Relaxed surfaces of SnMg4W2O12 (R-3)

Miller indices refer to the conventional cell with roughly a = 5.1 Å, c = 27.1 Å. A slab's termination, or an adsorbate's site, needn't be the most stable one. Unless it was free, the lattice is the bulk crystal's, which may come from another functional.

A (0001) slab (8 Mg, 24 O, 2 Sn and 4 W atoms), relaxed in r2SCAN:
38
Lattice="5.0859 0 0 -2.5429 4.4045 0 0 0 32.1937" pbc="T T F"
O 0.915 1.635 8.182
O -1.585 2.794 8.182
O 0.669 4.38 8.182
Mg 0 0 8.713
W 0 2.936 9.043
Mg 2.543 1.468 9.48
O -0.681 1.435 10.273
O 1.641 3.097 10.273
O -0.96 4.277 10.273
Sn 0 0 11.605
O 3.4 0.154 12.775
O 0.976 1.383 12.775
O 3.253 2.868 12.775
Mg 0 2.936 13.533
W 2.543 1.468 13.926
O 1.872 0 14.928
O -0.936 1.621 14.928
O 1.607 2.783 14.928
Mg 0 0 15.808
Mg 0 2.936 16.385
O 3.479 0.153 17.265
O 0.936 1.315 17.265
O 3.214 2.936 17.265
W 2.543 1.468 18.267
Mg 0 0 18.66
O 1.833 0.069 19.419
O 4.11 1.553 19.419
O 1.686 2.783 19.419
Sn 0 2.936 20.589
O 0.681 1.501 21.921
O -1.583 3.064 21.921
O 0.902 4.244 21.921
Mg 2.543 1.468 22.713
W 0 0 23.15
Mg 0 2.936 23.481
O 1.585 0.142 24.012
O 4.171 1.301 24.012
O 1.874 2.961 24.012
